Relaxed point defects in Ag4Bi2O5 (Pnna)

Each is one defect in a periodic cell, named by the atoms that it adds and removes. Nearby atoms may have rearranged, and its site needn't be the most stable one. Unless it was free, the lattice is the bulk crystal's, which may come from another functional.

Ag in place of one O atom (Ag33Bi16O39, charge +2, atomic moments summing to 0.8 μB), loosely relaxed in r2SCAN:
88
Lattice="0 5.8357 -8.7299 0 -5.8357 -8.7299 -14.2857 0 0" pbc="T T T"
Ag -10.704 0.075 -16.897
Ag -5.966 -0.033 -16.207
Ag -1.091 0.205 -16.14
Ag -3.528 -1.415 -15.294
O -12.505 -2.023 -14.156
O -6.457 0.36 -14.206
O -0.551 -0.168 -14.103
Bi -8.661 0.046 -13.909
Bi -12.576 0.097 -13.871
O -8.753 2.157 -13.808
O -3.536 0.034 -13.642
Ag -3.552 -2.916 -12.557
O -10.622 -0.014 -12.571
Ag -3.525 2.97 -12.539
Ag -13.262 -3.295 -12.366
O -5.476 -2.138 -12.373
Bi -1.782 0.082 -12.409
O -1.587 2.171 -12.436
Bi -5.603 -0.027 -12.272
O -7.763 -0.36 -12.013
Ag -8.255 -3.077 -11.877
Ag -8.28 2.824 -11.82
Ag -13.179 2.85 -11.707
Ag -13.292 -0.758 -11.307
Ag -10.573 -1.505 -11.02
Ag -10.666 4.316 -10.906
Ag -10.774 1.402 -10.817
O -13.739 -2.561 -10.143
Ag -8.259 0.092 -10.028
O -7.817 -2.591 -9.886
O -7.776 3.289 -9.832
O -13.686 2.461 -9.728
O -5.545 -0.746 -9.559
O -10.748 -2.954 -9.45
Bi -5.608 -2.873 -9.499
Bi -1.749 -2.844 -9.538
Bi -5.564 3.004 -9.491
O -1.573 -4.959 -9.428
Bi -1.648 2.952 -9.414
O -5.45 5.122 -9.435
Ag -3.628 0.044 -9.293
O -1.69 0.825 -9.318
O -10.719 2.944 -9.208
Ag -13.322 0.461 -8.971
Bi -12.765 -2.999 -8.302
O -3.634 -2.848 -8.203
O -3.557 2.952 -8.177
Ag -10.581 -0.116 -8.121
O -8.702 0.783 -8.065
O -12.69 5.256 -8.081
O -8.747 -5.066 -8.029
Bi -8.753 -2.944 -8.017
Bi -8.723 2.898 -7.965
O -0.659 -2.568 -7.76
Bi -12.672 3.155 -7.819
O -12.426 -1.009 -7.695
O -6.564 -3.109 -7.61
Ag -6.052 -0.005 -7.563
O -6.485 2.648 -7.604
O -0.639 3.448 -7.597
Ag -1.31 0.078 -7.349
Ag -3.619 -4.32 -6.567
Ag -3.64 -1.428 -6.533
Ag -3.692 1.492 -6.531
Ag -1.122 -2.992 -5.73
Ag -1.163 2.837 -5.669
Ag -6.029 -2.848 -5.575
Ag -6.008 3.028 -5.606
O -6.503 0.242 -5.508
O -0.678 -0.493 -5.446
Bi -12.697 -0.276 -5.194
Bi -8.716 -0.065 -5.148
O -8.765 2.052 -5.089
Ag -10.66 2.901 -5.022
Ag -10.725 -3.013 -4.901
O -12.722 -2.379 -4.938
O -3.582 0.029 -4.888
O -10.727 -0.135 -3.879
O -1.613 2.121 -3.723
O -5.463 -2.139 -3.608
Bi -5.583 -0.019 -3.614
Bi -1.647 -0.006 -3.617
O -7.791 -0.385 -3.269
O -13.665 0.312 -3.305
Ag -10.751 1.386 -2.317
Ag -13.16 -0.122 -1.35
Ag -8.286 0.047 -1.271
Ag -3.506 0.052 -0.553

Ag in place of one O atom (Ag33Bi16O39, charge -2, atomic moments summing to 0.7 μB), relaxed in r2SCAN:
88
Lattice="0 5.8357 -8.7299 0 -5.8357 -8.7299 -14.2857 0 0" pbc="T T T"
Ag -1.224 -0.07 -16.504
Ag -5.933 -0.055 -16.344
O -0.875 -0.108 -14.378
O -6.371 0.347 -14.292
Bi -8.533 0.061 -14.177
Bi -13.007 -0.22 -14.134
O -8.612 2.187 -13.981
O -3.632 -0.075 -13.776
Ag -10.868 2.263 -13.244
Ag -3.545 -2.963 -12.598
O -5.492 -2.203 -12.454
Ag -3.572 2.912 -12.521
Bi -5.521 -0.088 -12.373
Bi -1.73 -0.13 -12.4
O -1.669 2.008 -12.292
Ag -10.771 -0.312 -12.152
O -13.85 -0.471 -12.112
O -7.705 -0.348 -12.113
Ag -8.33 2.783 -11.904
Ag -13.138 3.098 -11.885
Ag -8.659 -2.519 -11.748
Ag -12.821 -2.605 -11.607
Ag -10.792 1.741 -10.5
Ag -8.422 0.155 -10.157
Ag -10.714 -1.861 -10.012
Ag -12.98 0.057 -10.047
O -13.695 2.607 -9.932
O -7.788 3.21 -9.907
O -7.752 -2.979 -9.757
O -1.668 -4.99 -9.692
O -13.621 -3.207 -9.593
Bi -5.539 -2.977 -9.556
Bi -1.605 2.82 -9.629
Bi -5.603 2.908 -9.632
O -5.497 5.029 -9.579
Bi -1.525 -2.86 -9.506
O -5.535 -0.846 -9.527
O -1.64 0.698 -9.523
Ag -3.589 -0.06 -9.35
O -10.713 3.431 -9.003
Ag -10.759 -5.572 -8.371
O -3.522 -2.945 -8.293
O -3.594 2.85 -8.319
O -10.708 -3.183 -8.214
O -8.835 0.826 -8.155
Ag -10.82 0.109 -8.058
Bi -8.649 2.913 -7.856
Bi -12.754 3.034 -7.938
O -12.808 5.177 -7.894
O -8.587 -5.083 -7.753
O -12.74 -0.756 -7.765
Bi -8.526 -2.934 -7.694
O -6.438 2.518 -7.704
O -0.73 3.279 -7.724
O -6.243 -3.344 -7.589
Ag -5.978 -0.103 -7.56
Bi -12.868 -2.869 -7.542
O -0.856 -2.496 -7.506
Ag -1.065 0.077 -7.538
Ag -3.575 -4.414 -6.655
Ag -3.561 4.308 -6.688
Ag -3.472 -1.483 -6.619
Ag -3.575 1.408 -6.646
Ag -1.151 2.763 -5.72
Ag -5.971 2.932 -5.691
Ag -5.864 -2.829 -5.592
O -6.412 0.351 -5.553
O -12.875 3.519 -5.582
Ag -1.23 -3.014 -5.501
O -0.551 -0.165 -5.506
O -8.928 2.107 -5.539
Bi -8.676 0.052 -5.168
O -12.603 -2.12 -5.133
Bi -12.603 0.002 -5.138
O -3.517 -0.019 -4.966
Ag -10.775 3.081 -4.705
O -10.609 -0.217 -3.954
Bi -5.5 0.066 -3.661
O -1.585 2.179 -3.702
O -5.5 -2.069 -3.629
Bi -1.495 0.063 -3.623
O -7.719 0.1 -3.262
O -13.579 0.245 -3.231
Ag -10.673 1.488 -2.405
Ag -10.604 -1.318 -2.13
Ag -13.131 0.143 -1.166
Ag -8.243 0.188 -1.173
Ag -3.575 0.012 -0.726

Ag in place of one O atom (Ag33Bi16O39, charge -4, atomic moments summing to 0.8 μB), loosely relaxed in r2SCAN:
88
Lattice="0 5.8357 -8.7299 0 -5.8357 -8.7299 -14.2857 0 0" pbc="T T T"
Ag -1.173 0.027 -16.402
Ag -5.919 0.061 -16.38
O -0.757 -0.263 -14.334
O -6.134 0.546 -14.316
Bi -12.837 -0.201 -14.195
Bi -8.382 0.236 -14.107
O -3.459 0.032 -13.712
Ag -10.638 2.657 -13.478
Ag -10.62 -2.348 -13.282
Ag -3.528 2.957 -12.571
Ag -3.596 -2.843 -12.543
Bi -1.53 0.016 -12.367
Bi -5.358 0.229 -12.36
O -5.496 -1.908 -12.327
O -1.6 2.139 -12.325
Ag -10.619 0.212 -12.209
O -13.636 0.184 -12.13
O -7.533 0.493 -12.089
Ag -8.33 -3.138 -11.855
Ag -13.096 -2.932 -11.931
Ag -12.767 2.51 -11.821
Ag -8.431 2.842 -11.765
Ag -10.766 -1.823 -10.532
Ag -8.542 -0.166 -10.176
Ag -10.541 1.923 -10.157
O -7.736 -2.581 -9.957
Ag -12.842 -0.003 -10.037
O -13.703 -2.942 -9.854
O -13.702 2.812 -9.814
O -1.68 -4.979 -9.597
Bi -5.551 -2.803 -9.623
Bi -1.612 -2.848 -9.559
Bi -1.594 2.914 -9.591
O -7.81 3.118 -9.559
O -5.509 4.992 -9.57
O -5.52 -0.688 -9.49
O -1.609 0.78 -9.52
Bi -5.623 2.859 -9.468
Ag -3.566 0.046 -9.316
O -10.8 -3.495 -8.938
Ag -10.66 5.5 -8.467
Ag -10.567 -0.133 -8.346
O -3.604 2.93 -8.284
O -3.593 -2.844 -8.247
O -10.692 3.073 -8.163
O -8.613 -5.177 -7.982
Bi -8.725 -3.045 -7.969
O -12.673 -0.806 -7.85
O -6.438 -3.247 -7.761
Bi -12.838 -2.907 -7.839
O -12.841 4.972 -7.85
Bi -12.887 2.831 -7.733
O -0.788 -2.589 -7.622
O -0.879 3.28 -7.629
Ag -6.094 -0.066 -7.501
Ag -1.178 0.089 -7.529
O -8.656 0.766 -7.535
O -6.24 2.489 -7.469
Bi -8.566 2.875 -7.486
Ag -3.537 -4.315 -6.616
Ag -3.576 -1.394 -6.567
Ag -3.679 1.497 -6.582
Ag -3.524 4.415 -6.645
Ag -6.01 -2.737 -5.732
O -8.524 -3.485 -5.645
Ag -1.129 -2.921 -5.555
Ag -1.254 2.839 -5.61
O -0.817 -0.34 -5.501
O -6.545 0.259 -5.46
Ag -5.926 3.117 -5.509
O -12.996 3.503 -5.372
O -12.697 -2.227 -5.296
Bi -8.8 -0.034 -5.26
Bi -12.792 -0.124 -5.225
O -8.796 2.079 -5.074
O -3.656 0.068 -4.894
O -10.822 0.195 -4.128
O -5.484 -2.163 -3.694
Bi -5.667 -0.06 -3.577
Bi -1.658 0.026 -3.592
O -1.668 2.155 -3.613
O -7.843 -0.481 -3.278
O -13.738 0.108 -3.257
Ag -10.74 -1.456 -2.52
Ag -10.862 1.297 -2.197
Ag -13.13 -0.356 -1.256
Ag -8.319 -0.121 -1.248
Ag -3.589 -0.001 -0.66

Ag in place of one Bi atom (Ag33Bi15O40, charge -2), loosely relaxed in r2SCAN:
88
Lattice="0 5.8357 -8.7299 0 -5.8357 -8.7299 -14.2857 0 0" pbc="T T T"
Ag -10.792 0.121 -16.816
Ag -6.021 -0.052 -16.226
Ag -1.106 0.093 -16.152
Ag -3.553 -1.468 -15.254
Ag -3.578 1.453 -15.276
O -0.675 -0.411 -14.159
O -6.553 0.3 -14.22
O -12.594 -2.144 -13.933
Bi -8.785 0.017 -13.863
Bi -12.754 -0.026 -13.83
O -8.847 2.132 -13.79
O -3.629 -0.004 -13.627
O -10.748 -0.028 -12.562
O -1.503 2.148 -12.559
Ag -3.455 2.924 -12.598
Ag -3.595 -2.97 -12.513
O -5.519 -2.158 -12.401
Bi -5.582 -0.042 -12.361
Bi -1.598 0.048 -12.287
Ag -13.173 -2.921 -12.035
O -7.82 -0.365 -12.008
O -13.682 0.018 -11.888
Ag -8.275 -2.999 -11.814
Ag -8.323 2.833 -11.836
Ag -13.143 3.087 -11.808
Ag -10.755 -4.37 -10.904
Ag -10.756 -1.451 -10.89
Ag -10.788 1.464 -10.931
Ag -10.699 4.398 -10.85
O -13.659 -3.429 -10.101
Ag -8.333 0.01 -10.008
O -7.727 -2.597 -9.826
Ag -13.19 0.062 -9.829
O -13.657 2.739 -9.809
O -7.757 3.197 -9.843
Bi -1.381 -2.988 -9.593
O -1.678 0.869 -9.614
Bi -5.531 2.921 -9.489
O -1.607 -5.114 -9.395
Bi -5.496 -2.921 -9.431
O -5.478 -0.798 -9.441
Bi -1.574 2.977 -9.445
O -5.49 5.043 -9.444
O -10.577 -2.918 -9.287
Ag -3.559 0.014 -9.324
O -10.673 2.899 -9.26
Ag -12.52 -2.389 -8.321
O -3.593 -2.935 -8.179
O -3.569 2.919 -8.177
Ag -10.825 0.119 -8.063
O -8.809 -5.035 -7.987
Bi -8.749 -2.908 -7.991
O -8.775 0.695 -8.037
Bi -8.736 2.821 -7.991
Bi -12.704 2.963 -7.889
O -0.474 -2.434 -7.763
O -12.69 5.164 -7.83
O -12.885 0.303 -7.705
O -6.497 -3.255 -7.588
Ag -1.112 -0.058 -7.648
O -6.483 2.535 -7.629
O -0.655 3.147 -7.551
Ag -5.993 -0.093 -7.473
Ag -3.495 -1.479 -6.581
Ag -3.566 1.424 -6.571
Ag -0.956 -3.04 -5.821
Ag -5.966 -2.879 -5.587
Ag -6.003 2.931 -5.623
O -0.706 -0.238 -5.506
O -6.516 0.26 -5.461
Ag -1.164 2.816 -5.532
Bi -12.794 -0.067 -5.154
O -12.731 -2.193 -5.114
Ag -10.802 -2.949 -5.006
Bi -8.763 -0.033 -5.047
O -8.75 2.09 -5.047
O -3.602 -0.036 -4.94
Ag -10.676 2.9 -4.942
O -10.665 -0.014 -3.775
O -5.415 -2.184 -3.62
Bi -5.527 -0.061 -3.617
Bi -1.61 -0.074 -3.601
O -1.686 2.049 -3.592
O -7.747 -0.382 -3.208
O -13.722 -0.038 -3.198
Ag -8.294 0.053 -1.209
Ag -13.161 0.074 -1.105
Ag -3.559 0.011 -0.529

Ag in place of one Bi atom (Ag33Bi15O40, charge -1, atomic moments summing to 0.9 μB), loosely relaxed in r2SCAN:
88
Lattice="0 5.8357 -8.7299 0 -5.8357 -8.7299 -14.2857 0 0" pbc="T T T"
Ag -10.796 0.101 -16.827
Ag -6.017 -0.053 -16.231
Ag -1.103 0.086 -16.14
Ag -3.555 -1.457 -15.26
O -0.674 -0.406 -14.154
O -6.552 0.308 -14.231
O -12.621 -2.176 -13.854
Bi -8.78 0.016 -13.87
Bi -12.747 -0.058 -13.789
O -8.843 2.134 -13.799
O -3.624 0.015 -13.642
O -1.493 2.159 -12.573
Ag -3.449 2.933 -12.614
Ag -3.579 -2.952 -12.514
O -10.74 -0.027 -12.547
O -5.505 -2.15 -12.394
Bi -5.581 -0.03 -12.37
Bi -1.619 0.058 -12.3
O -7.812 -0.369 -12.017
Ag -13.172 -2.972 -11.941
O -13.694 -0.016 -11.872
Ag -8.287 -2.997 -11.818
Ag -8.314 2.837 -11.842
Ag -13.143 3.072 -11.822
Ag -10.751 -4.359 -10.858
Ag -10.738 -1.438 -10.881
Ag -10.772 1.467 -10.923
Ag -10.688 4.39 -10.852
O -13.626 -3.561 -9.983
Ag -8.308 0.026 -10.018
O -7.759 -2.596 -9.824
Ag -13.179 0.061 -9.832
O -13.656 2.724 -9.818
O -7.761 3.201 -9.842
Bi -1.464 -3.004 -9.58
O -1.678 0.863 -9.589
Bi -5.528 -2.905 -9.457
Bi -5.539 2.928 -9.493
O -5.506 5.051 -9.455
O -1.625 -5.115 -9.376
O -5.489 -0.788 -9.444
Bi -1.583 2.974 -9.443
Ag -3.57 0.022 -9.327
O -10.681 2.898 -9.254
O -10.674 -2.854 -9.227
Ag -12.649 -2.449 -8.37
O -3.52 -2.927 -8.226
O -3.568 2.932 -8.182
Ag -10.765 0.128 -8.065
O -8.832 -5.016 -8.002
Bi -8.751 -2.899 -7.968
O -8.729 0.701 -8.04
Bi -8.723 2.83 -7.981
Bi -12.702 2.944 -7.906
O -12.693 5.129 -7.893
O -0.443 -2.417 -7.794
O -12.819 0.195 -7.719
O -6.491 -3.237 -7.596
Ag -1.122 0.023 -7.616
O -6.478 2.554 -7.623
O -0.654 3.157 -7.557
Ag -6.001 -0.083 -7.474
Ag -3.562 -4.369 -6.566
Ag -3.487 -1.47 -6.607
Ag -3.577 1.442 -6.574
Ag -0.925 -3.011 -5.828
Ag -5.954 -2.874 -5.597
Ag -5.997 2.945 -5.616
O -0.684 -0.265 -5.521
O -6.522 0.254 -5.462
Ag -1.163 2.835 -5.533
Bi -12.763 -0.061 -5.159
O -12.725 -2.189 -5.126
Ag -10.796 -2.951 -5.002
Bi -8.762 -0.025 -5.04
O -3.59 -0.029 -4.957
O -8.762 2.095 -5.047
Ag -10.694 2.882 -4.92
O -10.675 -0.004 -3.755
O -5.409 -2.182 -3.631
Bi -5.532 -0.06 -3.618
Bi -1.624 -0.071 -3.634
O -1.667 2.059 -3.58
O -7.745 -0.373 -3.201
O -13.725 0.041 -3.215
Ag -13.191 -0.031 -1.157
Ag -8.296 0.067 -1.211
Ag -3.575 -0.001 -0.542

Bi in place of one O atom (Ag32Bi17O39, charge +1), loosely relaxed in r2SCAN:
88
Lattice="0 5.8357 -8.7299 0 -5.8357 -8.7299 -14.2857 0 0" pbc="T T T"
Ag -10.67 -0.141 -16.979
Ag -5.858 0.032 -16.354
Ag -1.423 0.264 -16.438
Ag -3.539 -1.406 -15.298
Bi -13.214 -0.233 -14.745
O -1.055 -0.452 -14.491
O -6.339 0.306 -14.294
Bi -8.447 0.037 -14.187
O -8.651 2.11 -13.78
O -3.596 0.044 -13.55
Ag -10.833 -2.779 -13.289
Ag -3.513 -2.87 -12.515
O -13.481 0.004 -12.525
Ag -3.565 2.94 -12.525
Bi -11.265 -0.019 -12.403
Bi -1.635 -0.035 -12.448
O -5.458 -2.128 -12.306
Bi -5.577 -0.021 -12.276
O -1.636 2.072 -12.338
O -7.797 -0.396 -12.129
Ag -8.377 -2.888 -11.925
Ag -13.161 -3.073 -11.831
Ag -13.074 2.935 -11.805
Ag -8.239 2.669 -11.739
Ag -10.528 4.299 -10.859
Ag -10.791 -1.735 -10.465
Ag -10.72 1.509 -10.338
Ag -8.287 0.003 -10.084
Ag -13.442 0 -9.87
O -13.635 2.245 -9.92
O -7.867 -2.692 -9.808
O -13.66 -2.265 -9.785
O -7.715 3.256 -9.792
O -1.635 -4.783 -9.651
Bi -1.56 2.819 -9.573
O -5.434 5.098 -9.579
Bi -5.645 -2.862 -9.511
O -5.656 -0.74 -9.474
Bi -5.474 2.97 -9.532
Bi -1.706 -2.655 -9.447
O -1.755 0.711 -9.444
Ag -3.715 0.032 -9.314
O -10.72 -3.292 -8.962
O -10.566 3.137 -8.946
O -3.504 3.008 -8.278
O -3.622 -2.831 -8.201
O -12.697 4.836 -8.212
O -8.607 0.744 -8.066
Bi -8.73 -2.968 -7.872
Bi -12.812 -2.83 -7.893
Ag -10.526 -0.086 -7.942
Bi -12.691 2.694 -7.908
O -8.72 -5.112 -7.774
Bi -8.56 2.852 -7.818
O -0.596 3.069 -7.717
O -6.48 -3.26 -7.59
O -0.761 -2.665 -7.556
O -6.312 2.617 -7.607
O -12.44 -0.788 -7.544
Ag -6.043 -0.023 -7.462
Ag -1.152 0.121 -7.442
Ag -3.6 1.53 -6.612
Ag -3.672 -4.268 -6.482
Ag -3.552 -1.367 -6.545
Ag -1.146 2.755 -5.719
O -12.839 3.557 -5.719
Ag -5.999 -2.698 -5.628
Ag -5.921 2.963 -5.553
Ag -1.182 -2.879 -5.507
O -0.549 -0.322 -5.461
O -6.433 0.438 -5.442
Bi -12.618 -0.054 -5.154
O -8.914 2.118 -5.231
O -12.6 -2.171 -4.989
Bi -8.666 0.042 -5.017
O -3.483 0.098 -4.923
Ag -10.639 -2.963 -4.842
O -10.625 -0.094 -3.787
O -5.482 -2.046 -3.668
O -1.558 2.241 -3.692
Bi -5.481 0.081 -3.577
Bi -1.543 0.121 -3.613
O -13.601 0.46 -3.235
O -7.682 0.032 -3.136
Ag -10.658 1.315 -2.103
Ag -13.13 -0.282 -1.378
Ag -8.162 -0.045 -1.055
Ag -3.547 0.151 -0.783

Bi in place of one O atom (Ag32Bi17O39, charge +3), loosely relaxed in r2SCAN:
88
Lattice="0 5.8357 -8.7299 0 -5.8357 -8.7299 -14.2857 0 0" pbc="T T T"
Ag -10.581 -0.141 -16.914
Ag -6.048 -0.08 -16.149
Ag -1.292 0.037 -15.947
Ag -3.677 -1.487 -15.172
Ag -3.69 1.441 -15.188
Bi -12.59 -0.436 -14.056
O -6.434 0.347 -14.13
O -0.565 -0.478 -14.015
Bi -8.661 -0.062 -13.906
O -8.792 2.043 -13.805
O -3.512 -0.006 -13.502
O -10.648 -0.197 -12.678
Ag -3.401 2.901 -12.56
Ag -3.597 -2.955 -12.512
O -5.521 -2.206 -12.358
O -1.427 1.954 -12.426
Bi -1.74 -0.205 -12.274
Bi -5.632 -0.096 -12.195
Bi -13.481 2.159 -12.066
O -7.802 -0.425 -11.977
Ag -8.253 2.754 -11.873
Ag -8.207 -3.125 -11.845
Ag -13.216 -2.968 -11.795
Ag -10.644 1.331 -11.058
Ag -10.578 -1.618 -11.022
Ag -10.553 4.274 -10.976
Ag -13.178 -0.331 -10.814
Ag -8.282 -0.038 -9.962
O -13.743 2.847 -9.988
O -7.864 3.177 -9.85
O -13.727 -3.345 -9.79
O -7.764 -2.636 -9.848
O -5.487 -0.829 -9.496
O -1.706 0.893 -9.492
Bi -5.669 2.941 -9.485
Bi -5.579 -2.958 -9.434
Bi -1.69 -2.979 -9.413
O -10.841 2.8 -9.392
Bi -1.877 3 -9.395
O -5.591 5.056 -9.399
O -10.702 -2.965 -9.335
Ag -3.579 -0.01 -9.313
O -1.697 -5.093 -9.203
Ag -13.313 -5.271 -8.85
O -12.797 -0.532 -8.602
Ag -10.795 0.048 -8.39
O -8.685 -5.105 -8.077
O -3.583 -2.947 -8.116
Bi -12.745 2.703 -8.064
O -3.668 2.912 -8.123
Bi -8.759 -2.988 -8.002
Bi -12.695 -2.541 -7.99
O -8.835 0.672 -8.013
Bi -8.779 2.79 -7.96
O -0.651 3.303 -7.707
O -6.528 -3.175 -7.553
O -0.672 -2.415 -7.641
Ag -1.128 0.122 -7.554
O -6.601 2.585 -7.593
O -12.442 4.808 -7.636
Ag -5.976 -0.124 -7.52
Ag -3.538 -1.476 -6.526
Ag -3.651 1.413 -6.527
Ag -1.156 -3.057 -5.725
Ag -1.187 2.811 -5.727
Ag -6.078 2.923 -5.579
Ag -6.002 -2.908 -5.516
O -12.524 -2.052 -5.458
O -0.537 -0.229 -5.547
O -6.424 0.215 -5.493
Bi -8.639 -0.091 -5.18
Bi -12.569 0.052 -5.227
Ag -10.686 -2.934 -5.074
O -8.663 2.03 -5.105
O -12.63 3.328 -5.104
O -3.504 -0.04 -4.887
Ag -10.626 2.704 -4.935
O -10.672 -0.104 -3.867
Bi -1.558 0.075 -3.736
O -1.637 2.189 -3.721
O -5.355 -2.211 -3.56
Bi -5.525 -0.094 -3.583
O -13.495 0.535 -3.364
O -7.725 -0.491 -3.294
Ag -13.32 -1.117 -2.172
Ag -10.755 1.33 -2.166
Ag -8.228 0.032 -1.318
Ag -3.654 -0.008 -0.464

Bi in place of one O atom (Ag32Bi17O39, charge +5), loosely relaxed in r2SCAN:
88
Lattice="0 5.8357 -8.7299 0 -5.8357 -8.7299 -14.2857 0 0" pbc="T T T"
Ag -10.657 0.037 -17.028
Ag -5.977 -0.18 -16.338
Ag -1.123 -0.099 -15.959
Ag -3.724 1.34 -15.266
Bi -12.526 -0.443 -14.359
O -6.514 0.218 -14.343
Bi -8.625 0.178 -14.156
O -0.362 -0.307 -13.876
O -8.692 2.256 -13.822
O -3.616 -0.178 -13.719
Ag -3.687 -3.066 -12.526
Ag -3.507 2.775 -12.511
O -5.622 -2.265 -12.368
Bi -1.977 -0.441 -12.424
Bi -5.749 -0.167 -12.306
O -11.665 0.187 -12.255
O -1.63 1.705 -12.326
O -7.916 -0.354 -12.142
Ag -8.205 2.888 -11.853
Ag -13.28 -2.897 -11.83
Ag -8.294 -2.906 -11.843
Bi -13.603 1.302 -11.686
Ag -10.612 1.643 -10.953
Ag -10.693 -4.226 -10.87
Ag -11.018 -1.341 -10.808
Ag -8.394 0.076 -10.149
O -13.643 2.865 -10.118
Ag -13.854 -0.711 -9.953
O -7.775 3.327 -9.858
O -7.802 -2.527 -9.829
O -13.696 -3.027 -9.733
Bi -5.618 2.834 -9.594
Bi -5.614 -2.907 -9.455
O -5.424 -0.788 -9.54
O -1.496 0.676 -9.532
O -5.363 4.947 -9.506
Ag -3.467 -0.108 -9.403
Bi -1.799 2.845 -9.437
O -10.714 3.122 -9.354
Bi -1.696 -3.082 -9.28
O -1.503 -5.192 -9.225
O -10.769 -2.827 -9.211
Ag -10.77 0.052 -8.198
O -8.824 0.763 -8.197
O -3.59 2.664 -8.222
Bi -12.635 2.837 -8.19
O -3.609 -3.013 -8.076
Bi -8.67 2.859 -7.97
O -8.76 -4.93 -7.863
Bi -8.735 -2.772 -7.94
O -12.701 -0.69 -7.944
O -12.594 4.95 -7.915
Bi -12.67 -2.797 -7.81
O -6.504 2.51 -7.669
O -0.607 3.185 -7.74
O -6.541 -3.024 -7.552
O -0.66 -2.68 -7.451
Ag -5.946 -0.117 -7.514
Ag -1.162 -0.018 -7.478
Ag -3.656 4.168 -6.625
Ag -3.497 -1.57 -6.458
Ag -3.627 1.28 -6.523
Ag -1.189 2.715 -5.759
Ag -1.204 -3.335 -5.562
Ag -6.046 2.833 -5.63
Ag -5.972 -2.815 -5.544
O -0.487 -0.01 -5.494
O -6.371 0.227 -5.445
O -12.489 -1.873 -5.204
Bi -12.581 0.281 -5.246
O -12.605 3.365 -5.162
Bi -8.594 0.07 -5.055
O -8.602 2.201 -5.128
Ag -10.598 -2.735 -4.96
O -3.439 -0.113 -4.852
Ag -10.573 2.861 -4.939
O -10.6 0.2 -3.815
Bi -1.512 0.08 -3.661
O -1.659 2.201 -3.705
O -5.427 -2.224 -3.545
Bi -5.471 -0.092 -3.529
O -13.479 0.393 -3.253
Ag -13.054 -1.911 -3.167
O -7.681 -0.23 -3.156
Ag -10.49 -1.243 -2.205
Ag -8.147 0.154 -1.111
Ag -13.146 0.262 -1.063
Ag -3.438 -0.148 -0.525

Bi in place of one O atom (Ag32Bi17O39, charge -1), loosely relaxed in r2SCAN:
88
Lattice="0 5.8357 -8.7299 0 -5.8357 -8.7299 -14.2857 0 0" pbc="T T T"
Ag -10.791 -0.016 -16.936
Ag -5.996 -0.177 -16.251
Ag -1.128 0.066 -16.253
Ag -3.742 1.312 -15.281
O -0.556 -0.183 -14.229
O -6.428 0.145 -14.226
O -12.508 -1.994 -13.952
Bi -12.603 0.123 -13.864
Bi -8.65 0.032 -13.833
O -8.438 2.133 -13.741
O -3.552 -0.139 -13.612
O -10.642 0.075 -12.555
Ag -3.679 -3.003 -12.507
Ag -3.648 2.825 -12.507
O -1.74 2.069 -12.405
O -5.595 -2.215 -12.332
Bi -5.502 -0.101 -12.331
Bi -1.509 -0.015 -12.324
Ag -13.198 -2.671 -12.056
O -13.586 0.423 -12.004
Ag -8.241 -2.909 -11.862
O -7.735 -0.307 -11.948
Ag -8.169 2.823 -11.741
Ag -13.11 2.919 -11.382
Ag -10.672 -1.406 -10.951
Ag -10.671 -4.321 -10.929
Ag -10.672 1.487 -10.791
O -13.95 -2.66 -10.107
Ag -13.085 -0.065 -9.984
Ag -8.26 0.049 -9.926
O -7.882 -2.556 -9.801
O -7.779 3.311 -9.761
Bi -1.81 -2.971 -9.64
O -1.568 -5.092 -9.53
Bi -5.668 -2.975 -9.455
O -1.734 0.692 -9.547
O -13.711 2.26 -9.495
Bi -5.556 2.867 -9.469
O -5.418 4.987 -9.467
O -5.567 -0.854 -9.437
Bi -1.599 2.812 -9.41
O -10.757 -2.9 -9.336
Ag -3.632 -0.082 -9.319
O -10.711 2.95 -9.1
Bi -12.858 -3.013 -8.317
O -3.767 -3.04 -8.171
O -3.577 2.81 -8.192
Ag -10.746 -0.057 -8.139
O -12.765 5.116 -8.145
O -8.867 -5.078 -7.975
O -12.647 -0.908 -8.039
O -8.821 0.765 -7.967
Bi -8.836 -2.952 -7.947
Bi -8.76 2.888 -7.903
O -0.834 -2.655 -7.758
Bi -12.768 3.022 -7.747
O -6.635 -3.289 -7.592
Ag -1.078 -0.252 -7.591
O -6.485 2.503 -7.612
Ag -5.995 -0.105 -7.47
O -0.728 3.352 -7.522
Ag -3.604 -1.564 -6.558
Ag -3.522 1.355 -6.556
Ag -3.529 4.274 -6.546
Ag -1.4 -3.243 -5.778
Ag -6.06 -2.899 -5.608
O -0.491 0.572 -5.635
Ag -5.989 2.901 -5.606
O -6.388 0.317 -5.448
Ag -1.183 3.012 -5.447
Bi -12.99 -2.324 -5.196
Bi -12.48 0.468 -5.166
Bi -8.638 0.055 -5.074
O -8.648 2.177 -5.133
O -3.458 -0.101 -4.929
Ag -10.566 3.054 -4.933
Ag -10.448 -2.972 -4.753
Bi -1.374 0.094 -3.781
O -10.556 0.171 -3.83
O -5.549 -2.185 -3.638
Bi -5.448 -0.069 -3.586
O -1.749 2.157 -3.474
O -13.496 0.721 -3.284
O -7.666 -0.196 -3.193
Ag -10.654 -1.47 -2.212
Ag -13.115 -0.112 -1.411
Ag -8.271 0.048 -1.19
Ag -3.475 -0.092 -0.62
